Relaxed point defects in Ga2Se5 (C2)

Each is one defect in a periodic cell, named by the atoms that it adds and removes. Nearby atoms may have rearranged, and its site needn't be the most stable one. Unless it was free, the lattice is the bulk crystal's, which may come from another functional.

One Ga vacancy (Ga15Se40, charge -1), loosely relaxed in r2SCAN+rVV10:
55
Lattice="5.3325 -7.6637 -7.3886 -5.3325 -7.6637 7.3886 -12.4321 0 -0.0427" pbc="T T T"
Se 3.862 -7.311 -5.938
Se 1.023 -9.554 -4.548
Ga -1.469 -9.535 -4.451
Se -4.75 -7.936 -4.502
Se 0.99 -5.675 -4.487
Ga -1.485 -5.752 -4.421
Se -8.07 -6.187 -3.672
Ga -5.575 -6.071 -3.334
Ga 0.661 -11.462 -3.057
Ga -5.735 -9.593 -3.065
Se -1.818 -11.486 -2.961
Ga 0.754 -7.628 -2.988
Se -8.128 -9.707 -2.928
Se -1.703 -7.666 -2.888
Se -1.891 -3.835 -2.926
Ga 0.598 -3.797 -2.926
Se -4.721 -5.848 -1.111
Se -10.648 -11.521 -1.039
Se -4.527 -13.546 -0.851
Se -4.62 -9.647 -0.944
Se -10.63 -7.645 -0.93
Se -10.816 -3.796 -0.87
Se -4.572 -2.079 -0.892
Se -12.363 -12.966 -0.113
Se -12.315 -9.224 -0.109
Se -6.286 -7.429 -0.113
Se -6.222 -15.093 0.015
Se -6.21 -11.217 0.036
Se -12.433 -5.419 -0.031
Se -6.308 -3.628 -0.017
Se -12.506 -1.216 0.477
Se -1.648 -11.407 0.716
Se -7.906 -13.523 0.894
Se -7.925 -9.683 0.867
Se -1.633 -7.77 0.854
Se -7.97 -5.857 0.883
Se -7.936 -2.026 0.89
Se -1.708 -3.98 0.96
Ga -13.035 -11.599 2.773
Se -10.566 -11.601 2.807
Ga -13.054 -7.79 2.933
Ga -6.848 -5.76 2.94
Se -4.366 -5.819 2.936
Se -10.624 -3.988 2.943
Ga -6.862 -9.581 2.954
Se -4.378 -9.538 2.972
Se -10.574 -7.791 2.956
Ga -13.118 -3.903 3.05
Se -13.435 -9.79 4.387
Ga -10.946 -9.747 4.401
Se -7.245 -7.682 4.487
Ga -4.78 -7.658 4.526
Se -13.455 -5.948 4.476
Ga -10.97 -5.848 4.459
Se -16.105 -7.691 6.584

One Ga vacancy (Ga15Se40, charge -3), loosely relaxed in r2SCAN+rVV10:
55
Lattice="5.3325 -7.6637 -7.3886 -5.3325 -7.6637 7.3886 -12.4321 0 -0.0427" pbc="T T T"
Se 3.598 -7.577 -6.549
Se 1.021 -9.637 -4.457
Se -4.873 -7.728 -4.494
Se 1.022 -5.769 -4.461
Ga -1.457 -9.589 -4.422
Ga -1.453 -5.799 -4.42
Ga -5.756 -9.453 -3.131
Ga -5.717 -5.944 -3.148
Se -8.129 -9.619 -3.002
Se -8.087 -5.805 -2.974
Se -1.847 -11.534 -2.938
Ga 0.653 -11.53 -2.9
Se -1.724 -7.705 -2.882
Ga 0.752 -7.693 -2.947
Se -1.838 -3.861 -2.943
Ga 0.647 -3.85 -2.927
Se -4.6 -9.633 -1.018
Se -4.587 -5.797 -1.008
Se -4.522 -13.499 -0.939
Se -10.724 -11.578 -0.889
Se -10.659 -7.786 -0.88
Se -10.735 -3.932 -0.883
Se -4.52 -1.992 -0.918
Se -12.332 -9.417 -0.081
Se -6.182 -7.375 -0.062
Se -6.194 -15.055 -0.017
Se -6.167 -11.208 -0.024
Se -0.001 -5.484 0.001
Se -6.187 -3.578 -0.028
Se -0.216 -13.304 0.09
Se -0.112 -1.506 0.053
Se -7.891 -9.681 0.844
Se -7.891 -5.808 0.841
Se -7.87 -13.497 0.884
Se -1.718 -11.553 0.904
Se -1.667 -7.813 0.858
Se -1.698 -3.955 0.888
Se -7.875 -1.991 0.889
Se -10.6 -11.543 2.863
Ga -6.819 -9.599 2.923
Se -4.338 -9.604 2.946
Ga -13.058 -7.709 2.9
Se -10.567 -7.71 2.914
Ga -6.826 -5.772 2.928
Se -4.351 -5.782 2.937
Se -10.606 -3.875 2.884
Ga -13.099 -11.628 2.992
Ga -13.101 -3.782 2.97
Ga -10.949 -9.661 4.382
Se -13.419 -9.602 4.423
Se -7.197 -7.698 4.435
Se -13.449 -5.824 4.404
Ga -10.978 -5.743 4.384
Ga -4.712 -7.682 4.471
Se -16.103 -7.695 6.52

One Ga vacancy (Ga15Se40, charge -2, atomic moments summing to 0.6 μB), loosely relaxed in r2SCAN+rVV10:
55
Lattice="5.3325 -7.6637 -7.3886 -5.3325 -7.6637 7.3886 -12.4321 0 -0.0427" pbc="T T T"
Se 3.797 -7.546 -6.281
Se 1.005 -9.618 -4.514
Se -4.849 -7.788 -4.457
Se 1.002 -5.74 -4.497
Ga -1.481 -9.569 -4.424
Ga -1.475 -5.793 -4.423
Ga -5.72 -5.977 -3.172
Ga -5.776 -9.499 -3.095
Se -8.12 -5.89 -3.142
Ga 0.653 -11.514 -2.992
Se -8.162 -9.672 -2.988
Ga 0.756 -7.676 -2.985
Ga 0.64 -3.838 -2.967
Se -1.835 -11.525 -2.944
Se -1.712 -7.69 -2.871
Se -1.847 -3.859 -2.935
Se -10.696 -11.587 -0.969
Se -4.649 -9.633 -0.972
Se -4.641 -5.824 -1.013
Se -4.532 -13.528 -0.887
Se -10.628 -7.733 -0.928
Se -10.738 -3.863 -0.92
Se -4.558 -2.03 -0.88
Se -12.325 -9.292 -0.097
Se -6.222 -7.411 -0.067
Se -12.395 -5.438 -0.063
Se -6.215 -15.088 0.006
Se -0.02 -13.116 0.022
Se -6.214 -11.221 0.037
Se -6.267 -3.621 -0.004
Se -12.521 -1.409 0.115
Se -1.64 -11.493 0.844
Se -1.621 -7.771 0.843
Se -7.9 -13.51 0.89
Se -7.938 -9.686 0.864
Se -7.945 -5.817 0.854
Se -1.677 -3.973 0.888
Se -7.925 -2.011 0.905
Se -10.589 -11.56 2.871
Ga -6.847 -9.605 2.935
Se -4.363 -9.585 2.906
Ga -13.041 -7.734 2.917
Se -10.556 -7.745 2.945
Ga -6.849 -5.77 2.921
Se -4.365 -5.805 2.897
Se -10.602 -3.91 2.922
Ga -13.08 -11.604 2.962
Ga -13.097 -3.838 2.986
Ga -10.953 -9.694 4.41
Se -13.435 -9.637 4.427
Ga -4.724 -7.678 4.444
Se -13.443 -5.864 4.425
Ga -10.966 -5.784 4.419
Se -7.202 -7.692 4.452
Se -16.065 -7.694 6.486

One Se vacancy (Ga16Se39, charge +2), loosely relaxed in r2SCAN+rVV10:
55
Lattice="5.3325 -7.6637 -7.3886 -5.3325 -7.6637 7.3886 -12.4321 0 -0.0427" pbc="T T T"
Se 4.219 -7.599 -6.895
Ga -7.462 -7.677 -4.616
Ga -1.524 -9.555 -4.483
Ga -1.494 -5.752 -4.515
Se 1.012 -5.759 -4.535
Se -5.03 -7.708 -4.437
Se 0.967 -9.687 -4.315
Se -7.997 -5.764 -3.188
Se -8.071 -9.521 -3.111
Se -2.065 -11.488 -2.998
Ga -5.564 -9.61 -2.954
Se -1.83 -7.646 -2.96
Ga 0.629 -7.644 -2.996
Ga -5.499 -5.748 -2.964
Se -1.834 -3.873 -2.97
Ga 0.625 -3.883 -2.986
Ga 0.367 -11.518 -2.768
Se -4.512 -13.48 -0.852
Se -4.515 -9.651 -0.857
Se -10.735 -7.6 -0.901
Se -10.725 -4.014 -0.907
Se -4.516 -1.975 -0.879
Se -4.511 -5.814 -0.845
Se -11.302 -11.697 -0.539
Se -6.219 -15.051 -0.025
Se -6.217 -11.216 -0.022
Se -0.004 -9.184 -0.005
Se -6.22 -7.385 -0.024
Se -0.001 -5.78 -0.009
Se -6.216 -3.542 -0.033
Se -0.015 -2.37 0.008
Se -1.093 -11.732 0.472
Se -7.925 -13.484 0.808
Se -7.919 -9.646 0.816
Se -7.921 -5.81 0.795
Se -7.919 -1.978 0.817
Se -1.707 -7.602 0.851
Se -1.712 -4.017 0.863
Ga -12.783 -11.534 2.706
Se -10.351 -11.507 2.935
Ga -6.861 -9.6 2.909
Ga -13.059 -7.659 2.936
Se -10.599 -7.647 2.904
Ga -6.919 -5.734 2.906
Ga -13.055 -3.894 2.942
Se -10.596 -3.879 2.92
Se -4.357 -9.503 3.076
Se -4.423 -5.762 3.145
Se -13.389 -9.705 4.252
Ga -10.897 -9.57 4.412
Se -7.403 -7.691 4.381
Se -13.443 -5.776 4.482
Ga -10.938 -5.756 4.468
Ga -4.972 -7.662 4.591
Se -16.667 -7.585 6.872

One Se vacancy (Ga16Se39, charge -2), relaxed in r2SCAN+rVV10:
55
Lattice="5.3325 -7.6637 -7.3886 -5.3325 -7.6637 7.3886 -12.4321 0 -0.0427" pbc="T T T"
Se 3.665 -7.73 -6.572
Ga -7.719 -7.677 -4.561
Se -5.207 -7.685 -4.508
Ga -1.49 -9.593 -4.428
Se 0.966 -9.627 -4.417
Ga -1.469 -5.76 -4.433
Se 0.991 -5.771 -4.43
Se -8.067 -9.591 -3.015
Ga -5.613 -9.588 -3.012
Se -8.065 -5.78 -3.005
Ga -5.6 -5.762 -3.003
Se -1.899 -11.529 -2.933
Ga 0.612 -11.548 -2.884
Se -1.855 -7.683 -2.926
Ga 0.653 -7.706 -2.884
Se -1.858 -3.86 -2.928
Ga 0.65 -3.848 -2.881
Se -4.532 -13.48 -0.922
Se -10.77 -11.515 -0.869
Se -4.527 -9.644 -0.92
Se -10.696 -7.634 -0.897
Se -4.53 -5.814 -0.908
Se -10.713 -3.896 -0.886
Se -4.53 -1.986 -0.917
Se -6.214 -15.029 -0.026
Se -6.214 -11.188 -0.026
Se 0 -9.878 -0.004
Se -6.216 -7.368 -0.024
Se 0 -5.783 -0.005
Se -6.215 -3.54 -0.025
Se 0.001 -1.72 -0.005
Se -1.663 -11.513 0.82
Se -1.734 -7.634 0.848
Se -1.717 -3.896 0.836
Se -7.896 -13.481 0.871
Se -7.901 -9.645 0.869
Se -7.9 -5.814 0.859
Se -7.9 -1.984 0.865
Ga -13.042 -11.55 2.833
Ga -13.082 -7.706 2.834
Ga -13.079 -3.848 2.831
Se -10.531 -11.53 2.882
Se -10.574 -7.683 2.876
Se -10.572 -3.859 2.877
Ga -6.817 -9.589 2.963
Se -4.362 -9.592 2.965
Ga -6.83 -5.762 2.954
Se -4.365 -5.778 2.954
Se -13.395 -9.629 4.366
Ga -10.939 -9.594 4.377
Se -13.419 -5.771 4.381
Ga -10.959 -5.759 4.382
Se -7.222 -7.686 4.458
Ga -4.708 -7.677 4.509
Se -16.095 -7.73 6.522

One Se vacancy (Ga16Se39, charge -4), loosely relaxed in r2SCAN+rVV10:
55
Lattice="5.3325 -7.6637 -7.3886 -5.3325 -7.6637 7.3886 -12.4321 0 -0.0427" pbc="T T T"
Se 3.656 -7.373 -5.902
Se -4.695 -7.908 -4.664
Se 1.015 -9.636 -4.568
Se 0.983 -5.798 -4.616
Ga -1.469 -9.518 -4.477
Ga -1.348 -5.687 -4.354
Ga -8.298 -4.254 -4.067
Ga -7.667 -7.121 -3.882
Ga -5.552 -6.068 -3.252
Ga -5.451 -9.588 -3.141
Ga 0.764 -7.628 -3.102
Se -1.864 -11.488 -3.023
Ga 0.639 -11.48 -3.005
Se -7.913 -9.561 -3.011
Se -1.701 -7.679 -2.904
Se -1.878 -3.81 -2.825
Ga 0.476 -3.14 -2.144
Se -10.298 -4.526 -1.299
Se -4.582 -5.91 -1.078
Se -10.829 -11.516 -0.961
Se -10.672 -7.876 -1.016
Se -4.66 -1.915 -0.956
Se -4.594 -13.518 -0.907
Se -4.559 -9.628 -0.933
Se 0.076 -1.701 -0.292
Se -6.056 -7.622 -0.179
Se -12.109 -5.849 -0.223
Se -6.183 -15.22 -0.103
Se -0.047 -9.653 -0.024
Se -6.383 -3.71 -0.046
Se -6.392 -11.428 0.101
Se -0.449 -13.321 0.309
Se -1.48 -3.931 0.688
Se -1.687 -7.753 0.835
Se -7.911 -5.787 0.757
Se -1.816 -11.331 0.884
Se -7.921 -9.702 0.94
Se -7.951 -2.02 0.859
Se -7.882 -13.396 0.965
Ga -6.85 -5.702 2.822
Se -4.362 -5.684 2.777
Ga -12.962 -3.753 2.752
Se -10.755 -11.647 2.908
Se -10.626 -7.784 2.907
Ga -13.122 -7.708 2.886
Se -10.479 -3.956 2.86
Ga -6.856 -9.586 3.033
Se -4.394 -9.568 3.126
Se -13.443 -5.673 4.291
Ga -11.129 -9.769 4.357
Se -7.228 -7.559 4.401
Ga -4.738 -7.486 4.371
Ga -10.976 -5.821 4.364
Se -13.532 -9.464 4.501
Se -16.148 -7.541 6.415

One Se vacancy (Ga16Se39, charge +1, atomic moments summing to 0.7 μB), loosely relaxed in r2SCAN+rVV10:
55
Lattice="5.3325 -7.6637 -7.3886 -5.3325 -7.6637 7.3886 -12.4321 0 -0.0427" pbc="T T T"
Ga -7.466 -7.621 -4.689
Ga -1.508 -9.601 -4.466
Se 0.97 -9.649 -4.473
Se -5.031 -7.68 -4.466
Ga -1.492 -5.787 -4.485
Se 1.001 -5.778 -4.511
Se -8.068 -9.488 -3.183
Se -8.034 -5.828 -3.092
Ga -5.578 -9.586 -2.998
Ga 0.646 -7.719 -2.99
Ga -5.547 -5.739 -2.978
Se -1.845 -3.888 -2.962
Ga 0.625 -3.901 -2.963
Se -1.901 -11.516 -2.934
Ga 0.579 -11.53 -2.909
Se -1.827 -7.692 -2.949
Se -4.516 -13.495 -0.872
Se -10.77 -11.462 -0.872
Se -4.532 -9.646 -0.898
Se -10.716 -7.663 -0.93
Se -4.514 -5.814 -0.876
Se -10.712 -3.904 -0.903
Se -4.506 -1.992 -0.888
Se -6.213 -15.055 -0.021
Se -6.214 -11.211 -0.026
Se -0.001 -9.875 -0.01
Se -6.215 -7.361 -0.025
Se -12.424 -6.146 -0.035
Se -6.22 -3.535 -0.035
Se 0.001 -2.476 -0.005
Se -1.072 -14.818 0.469
Se -7.912 -13.494 0.825
Se -1.658 -11.457 0.824
Se -7.898 -9.649 0.845
Se -7.916 -5.812 0.825
Se -7.923 -1.993 0.839
Se -1.714 -7.664 0.879
Se -1.717 -3.905 0.853
Ga -13.01 -11.524 2.862
Se -10.53 -11.513 2.887
Ga -6.853 -9.592 2.944
Ga -13.075 -7.719 2.942
Se -10.603 -7.686 2.904
Ga -6.885 -5.741 2.928
Ga -13.053 -3.899 2.911
Se -10.584 -3.885 2.911
Se -4.398 -5.831 3.041
Se -4.362 -9.493 3.126
Se -13.403 -9.647 4.428
Ga -10.924 -9.597 4.419
Se -7.399 -7.685 4.414
Ga -10.936 -5.78 4.438
Se -13.429 -5.776 4.459
Ga -4.964 -7.629 4.634
Se -16.686 -7.161 6.864

One Se vacancy (Ga16Se39, charge -1, atomic moments summing to 0.6 μB), relaxed in r2SCAN+rVV10:
55
Lattice="5.3325 -7.6637 -7.3886 -5.3325 -7.6637 7.3886 -12.4321 0 -0.0427" pbc="T T T"
Se 3.682 -7.67 -6.555
Ga -7.711 -7.668 -4.512
Se -5.214 -7.691 -4.488
Ga -1.484 -5.775 -4.451
Se 0.988 -5.782 -4.456
Ga -1.496 -9.606 -4.445
Se 0.974 -9.65 -4.419
Se -8.075 -9.598 -3.002
Ga -5.602 -9.604 -2.996
Se -8.067 -5.764 -2.992
Ga -5.595 -5.762 -2.986
Se -1.909 -11.534 -2.947
Ga 0.593 -11.544 -2.872
Se -1.854 -7.697 -2.941
Ga 0.644 -7.698 -2.921
Se -1.856 -3.874 -2.94
Ga 0.638 -3.853 -2.925
Se -4.528 -13.494 -0.9
Se -4.526 -9.668 -0.902
Se -10.705 -7.732 -0.916
Se -4.524 -5.831 -0.893
Se -10.735 -3.933 -0.895
Se -4.524 -2.001 -0.902
Se -10.891 -11.557 -0.803
Se -6.214 -15.054 -0.022
Se -6.217 -11.229 -0.024
Se 0.001 -9.534 -0.007
Se -6.214 -7.386 -0.023
Se -12.428 -5.6 -0.046
Se -6.218 -3.56 -0.028
Se 0.003 -1.587 -0.004
Se -1.536 -11.557 0.751
Se -7.907 -5.829 0.845
Se -1.692 -3.933 0.842
Se -7.904 -13.493 0.851
Se -7.906 -9.668 0.853
Se -1.723 -7.733 0.865
Se -7.908 -2.003 0.852
Ga -13.023 -11.544 2.821
Se -10.521 -11.535 2.897
Ga -6.829 -9.604 2.946
Ga -13.072 -7.701 2.87
Se -10.575 -7.696 2.893
Ga -6.835 -5.763 2.938
Se -4.363 -5.764 2.941
Ga -13.066 -3.853 2.873
Se -10.573 -3.873 2.889
Se -4.356 -9.597 2.951
Se -13.404 -9.651 4.37
Ga -10.934 -9.606 4.395
Se -7.215 -7.692 4.44
Se -13.418 -5.782 4.402
Ga -10.946 -5.772 4.401
Ga -4.717 -7.667 4.462
Se -16.109 -7.67 6.504

One Se vacancy (Ga16Se39, charge -3, atomic moments summing to 0.7 μB), loosely relaxed in r2SCAN+rVV10:
55
Lattice="5.3325 -7.6637 -7.3886 -5.3325 -7.6637 7.3886 -12.4321 0 -0.0427" pbc="T T T"
Se 3.667 -7.342 -6.036
Se 0.954 -5.825 -4.681
Se 0.978 -9.664 -4.606
Se -4.847 -7.873 -4.595
Ga -1.501 -9.544 -4.472
Ga -1.371 -5.704 -4.37
Ga -7.588 -7.346 -4.041
Ga 0.729 -7.65 -3.179
Ga -5.467 -9.615 -3.063
Ga -5.758 -6.03 -3.135
Se -1.853 -11.487 -2.97
Ga 0.647 -11.482 -3
Se -7.95 -9.599 -3.023
Se -1.739 -7.695 -2.912
Se -1.837 -3.829 -2.819
Ga 0.55 -3.175 -2.195
Se -10.111 -4.554 -1.545
Se -10.642 -7.883 -1.102
Se -10.751 -11.492 -0.984
Se -4.661 -5.895 -1.034
Se -4.647 -13.522 -0.851
Se -4.605 -9.627 -0.859
Se -4.697 -1.921 -0.894
Se -11.943 -5.881 -0.336
Se 0.136 -1.837 -0.261
Se -6.267 -15.215 -0.099
Se -6.125 -7.608 -0.11
Se -0.001 -9.648 -0.021
Se -6.438 -3.72 -0.002
Se -6.454 -11.428 0.138
Se -0.291 -13.357 0.261
Se -1.548 -7.665 0.749
Se -1.449 -3.925 0.666
Se -7.952 -5.796 0.823
Se -1.728 -11.353 0.907
Se -8.012 -2.033 0.879
Se -7.951 -13.401 0.977
Se -7.978 -9.704 0.994
Ga -12.937 -3.775 2.724
Ga -13.071 -7.638 2.842
Se -4.378 -5.699 2.807
Se -10.587 -7.756 2.933
Ga -6.866 -5.715 2.883
Se -10.452 -3.945 2.903
Se -10.875 -11.617 2.966
Ga -6.858 -9.585 3.059
Se -4.392 -9.541 3.101
Ga -13.5 -11.648 3.24
Se -13.44 -5.667 4.287
Ga -11.114 -9.683 4.41
Ga -4.743 -7.499 4.405
Ga -10.974 -5.797 4.403
Se -13.548 -9.405 4.472
Se -7.229 -7.578 4.456
Se -16.155 -7.541 6.456

One interstitial Ga atom (Ga17Se40, charge +1), loosely relaxed in r2SCAN+rVV10:
57
Lattice="5.3325 -7.6637 -7.3886 -5.3325 -7.6637 7.3886 -12.4321 0 -0.0427" pbc="T T T"
Se 3.646 -7.763 -6.533
Ga -7.75 -7.685 -4.475
Se -5.264 -7.699 -4.453
Se 0.915 -9.556 -4.427
Ga -1.505 -5.751 -4.389
Se 0.97 -5.742 -4.434
Ga -1.56 -9.553 -4.347
Se -8.135 -9.613 -2.964
Ga -5.651 -9.627 -2.967
Se -8.114 -5.787 -2.956
Ga -5.64 -5.775 -2.967
Se -1.89 -11.497 -2.871
Ga 0.599 -11.478 -2.907
Se -1.875 -7.65 -2.863
Ga 0.619 -7.613 -2.889
Se -1.85 -3.833 -2.89
Ga 0.643 -3.815 -2.934
Se -4.428 -5.942 -0.96
Se -4.456 -1.763 -0.972
Se -4.55 -13.443 -0.878
Se -10.706 -11.595 -0.901
Se -4.553 -9.594 -0.881
Se -10.649 -7.802 -0.898
Se -10.641 -3.874 -0.925
Se -5.936 -7.778 -0.158
Se -12.248 -5.475 -0.063
Se -12.412 -13.121 -0.036
Se -12.39 -9.302 -0.034
Se -12.385 -1.609 -0.031
Se -7.104 -3.84 0.134
Se -6.552 -11.546 0.199
Se -1.642 -7.724 0.828
Se -1.6 -3.963 0.809
Ga -4.379 -3.847 0.783
Se -7.945 -13.399 0.915
Se -1.682 -11.569 0.858
Se -7.953 -9.632 0.902
Se -8.143 -5.786 1.018
Se -8.126 -1.915 1.008
Ga -13.079 -11.516 2.921
Se -10.588 -11.526 2.925
Se -4.36 -9.594 2.929
Ga -13.067 -7.664 2.894
Se -10.578 -7.68 2.918
Ga -13.088 -3.859 2.93
Se -10.606 -3.859 2.917
Ga -6.839 -9.585 2.974
Ga -6.894 -5.772 3.03
Se -4.416 -5.764 2.956
Se -13.444 -9.588 4.414
Ga -10.979 -9.615 4.39
Se -13.454 -5.786 4.433
Ga -10.974 -5.768 4.409
Se -7.206 -7.685 4.503
Ga -4.717 -7.702 4.471
Se -16.04 -7.718 6.504
Se -11.258 -7.614 7.215

One interstitial Ga atom (Ga17Se40, charge +3), loosely relaxed in r2SCAN+rVV10:
57
Lattice="5.3325 -7.6637 -7.3886 -5.3325 -7.6637 7.3886 -12.4321 0 -0.0427" pbc="T T T"
Se 3.728 -7.676 -6.564
Se 0.939 -9.571 -4.493
Ga -7.695 -7.734 -4.452
Se 0.977 -5.698 -4.533
Ga -1.62 -9.571 -4.417
Se -5.228 -7.729 -4.431
Ga -1.528 -5.694 -4.4
Ga 0.689 -11.575 -3.014
Ga 0.656 -7.56 -3.022
Se -8.075 -5.762 -3.044
Ga 0.657 -3.796 -3.013
Se -1.773 -11.487 -2.885
Se -8.14 -9.616 -2.939
Ga -5.63 -9.608 -2.9
Se -1.792 -7.658 -2.896
Ga -5.578 -5.802 -2.919
Se -1.803 -3.81 -2.852
Se -10.567 -11.518 -0.999
Se -10.629 -7.599 -0.966
Se -10.588 -3.86 -0.983
Se -4.601 -13.454 -0.75
Se -4.617 -9.612 -0.776
Se -4.572 -5.844 -0.804
Se -4.755 -1.936 -0.74
Se -12.072 -5.786 -0.24
Se -12.074 -1.862 -0.168
Se -12.197 -13.04 -0.142
Se -12.399 -9.44 0.009
Se -6.22 -7.47 -0.011
Se -6.333 -14.953 0.083
Se -6.338 -11.195 0.073
Se -6.504 -3.783 0.175
Se -1.469 -11.445 0.78
Se -1.532 -7.756 0.841
Ga -2.905 -2.016 0.796
Se -8.012 -13.42 0.941
Se -7.98 -9.598 0.942
Se -7.953 -5.786 0.931
Se -8.063 -2.063 0.928
Se -1.772 -4.075 0.959
Se -10.405 -11.585 2.935
Ga -12.886 -11.506 2.901
Se -4.333 -9.568 2.888
Ga -12.916 -7.694 2.922
Se -4.346 -5.803 2.889
Ga -6.83 -9.56 2.996
Se -10.423 -7.653 2.962
Ga -6.832 -5.78 3.017
Ga -13.055 -3.877 2.976
Se -10.589 -3.864 2.985
Ga -10.752 -9.626 4.346
Se -13.237 -9.624 4.422
Ga -4.665 -7.686 4.431
Se -13.405 -5.828 4.435
Se -7.144 -7.676 4.542
Ga -10.925 -5.758 4.513
Se -15.921 -7.823 6.442

One interstitial Ga atom (Ga17Se40, charge -1), loosely relaxed in r2SCAN+rVV10:
57
Lattice="5.3325 -7.6637 -7.3886 -5.3325 -7.6637 7.3886 -12.4321 0 -0.0427" pbc="T T T"
Se 3.564 -7.527 -6.432
Ga -1.493 -9.576 -4.475
Ga -7.686 -7.687 -4.466
Se 0.993 -9.576 -4.441
Se -5.211 -7.673 -4.446
Ga -1.54 -5.791 -4.439
Se 0.946 -5.8 -4.423
Se -1.911 -11.473 -2.977
Se -8.064 -9.587 -2.956
Ga 0.569 -11.489 -2.934
Ga -5.587 -9.584 -2.937
Se -1.918 -7.724 -2.946
Ga 0.564 -7.706 -2.901
Se -8.062 -5.794 -2.933
Ga -5.59 -5.749 -2.938
Se -1.902 -3.911 -2.877
Ga 0.575 -3.958 -2.832
Se -4.49 -13.459 -0.879
Se -4.51 -9.656 -0.852
Se -4.488 -5.849 -0.87
Se -10.902 -11.367 -0.842
Se -10.901 -7.758 -0.813
Se -10.761 -4.39 -0.833
Se -4.425 -1.988 -0.85
Ga -1.154 -1.943 -0.607
Se -11.02 -1.944 -0.287
Se -6.151 -15.073 -0.049
Se -6.202 -11.242 0.035
Se -6.187 -7.402 0.01
Se -6.182 -3.543 -0.005
Se -0.186 -13.35 0.089
Se -0.228 -9.646 0.117
Se -0.175 -5.926 0.098
Se -7.866 -13.501 0.817
Se -7.906 -5.817 0.801
Se -7.871 -1.979 0.808
Se -7.852 -9.661 0.954
Se -1.794 -3.946 0.961
Se -1.879 -11.384 1.064
Se -1.875 -7.775 1.062
Se -10.599 -11.498 2.94
Se -10.593 -7.683 2.933
Ga -6.869 -5.721 2.907
Se -4.378 -5.722 2.939
Ga -13.025 -3.833 2.893
Se -10.545 -3.832 2.915
Ga -13.089 -11.487 3.011
Ga -13.087 -7.692 3.003
Ga -6.814 -9.59 3.071
Se -4.344 -9.603 3.196
Ga -10.917 -5.733 4.427
Ga -10.898 -9.578 4.473
Se -7.23 -7.606 4.469
Ga -4.749 -7.562 4.527
Se -13.38 -5.722 4.454
Se -13.364 -9.585 4.567
Se -16.098 -7.114 6.534

One interstitial Ga atom (Ga17Se40, charge -3), relaxed in r2SCAN+rVV10:
57
Lattice="5.3325 -7.6637 -7.3886 -5.3325 -7.6637 7.3886 -12.4321 0 -0.0427" pbc="T T T"
Se -1.255 -7.802 -7.231
Se 3.722 -7.719 -6.445
Se 0.917 -9.591 -4.564
Se 0.847 -5.744 -4.558
Ga -1.647 -5.746 -4.524
Ga -1.575 -9.596 -4.402
Ga -7.686 -7.691 -4.367
Se -5.308 -7.492 -4.007
Ga 0.703 -11.58 -3.101
Ga 0.521 -3.775 -3.104
Se -1.937 -3.705 -3.1
Se -1.743 -11.623 -3.032
Ga 0.579 -7.645 -3.041
Se -8.508 -5.882 -3.026
Se -8.055 -9.656 -2.88
Se -1.868 -7.64 -2.919
Ga -5.512 -9.579 -2.805
Ga -6.014 -5.738 -2.055
Se -4.007 -10.088 -1.081
Se -10.818 -3.813 -1.075
Se -10.747 -11.514 -0.981
Se -10.755 -7.729 -1.012
Se -4.394 -13.678 -0.879
Se -3.868 -5.792 -0.866
Se -4.77 -1.905 -0.717
Se -7.068 -4.152 -0.364
Se -5.648 -11.66 -0.249
Se -6.003 -7.745 -0.14
Se -12.393 -13.092 -0.045
Se 0.021 -9.288 -0.037
Se -0.001 -5.384 -0.04
Se 0.028 -1.585 -0.045
Se -7.718 -9.394 0.587
Se -8.721 -5.514 0.698
Se -8.003 -13.282 0.813
Se -1.626 -11.556 0.937
Se -1.614 -7.687 0.909
Ga -5.305 -5.581 1.016
Se -1.603 -3.818 0.962
Se -8.271 -1.587 1.126
Ga -7.14 -5.686 2.528
Ga -6.786 -9.53 2.71
Se -4.303 -9.569 2.784
Se -10.504 -7.808 2.92
Ga -12.97 -7.705 2.953
Ga -12.933 -3.859 3.011
Se -10.502 -3.806 2.986
Ga -13.1 -11.601 3.055
Se -3.608 -5.776 3.054
Se -10.701 -11.704 3.3
Se -7.109 -7.576 4.183
Ga -4.653 -7.598 4.252
Se -13.503 -9.585 4.439
Ga -10.741 -5.842 4.408
Se -13.184 -5.806 4.507
Ga -10.993 -9.661 4.559
Se -16.1 -7.685 6.354

One interstitial Ga atom (Ga17Se40, charge +2, atomic moments summing to 0.7 μB), loosely relaxed in r2SCAN+rVV10:
57
Lattice="5.3325 -7.6637 -7.3886 -5.3325 -7.6637 7.3886 -12.4321 0 -0.0427" pbc="T T T"
Se 3.656 -7.702 -6.54
Se 0.913 -9.612 -4.485
Ga -7.743 -7.677 -4.475
Se 0.981 -5.752 -4.466
Ga -1.563 -9.571 -4.376
Se -5.253 -7.712 -4.441
Ga -1.493 -5.746 -4.418
Se -8.172 -9.599 -2.965
Ga -5.701 -9.63 -2.971
Ga 0.61 -7.64 -2.956
Se -8.093 -5.783 -2.952
Ga -5.624 -5.776 -2.959
Se -1.895 -11.499 -2.878
Ga 0.597 -11.491 -2.924
Se -1.868 -7.66 -2.901
Se -1.855 -3.85 -2.907
Ga 0.64 -3.834 -2.94
Se -10.717 -11.546 -0.906
Se -10.732 -7.717 -0.897
Se -4.404 -5.988 -0.933
Se -10.684 -3.946 -0.921
Se -4.321 -1.739 -0.935
Se -4.6 -13.424 -0.831
Se -4.628 -9.588 -0.834
Se -6.065 -7.766 -0.068
Se -12.241 -5.653 -0.15
Se -6.153 -15.104 -0.013
Se -12.382 -13.134 -0.038
Se -0.043 -9.388 0.048
Se 0 -1.594 0.002
Se -6.38 -11.419 0.071
Se -6.958 -3.848 0.167
Ga -4.24 -3.797 0.51
Se -7.89 -13.432 0.849
Se -1.652 -3.907 0.82
Se -1.645 -11.523 0.872
Se -7.922 -9.613 0.877
Se -1.662 -7.75 0.877
Se -8.084 -5.785 0.983
Se -8.126 -1.916 0.987
Ga -13.037 -11.51 2.945
Se -4.359 -9.595 2.935
Ga -13.059 -7.709 2.939
Se -4.406 -5.729 2.914
Ga -13.159 -3.882 2.946
Se -10.662 -3.873 2.935
Se -10.546 -11.527 2.964
Ga -6.839 -9.594 2.986
Se -10.574 -7.704 2.988
Ga -6.874 -5.771 3.039
Ga -4.705 -7.684 4.446
Ga -11.01 -5.773 4.444
Se -13.415 -9.622 4.467
Ga -10.931 -9.64 4.501
Se -7.193 -7.679 4.499
Se -13.491 -5.805 4.45
Se -16.062 -7.706 6.499
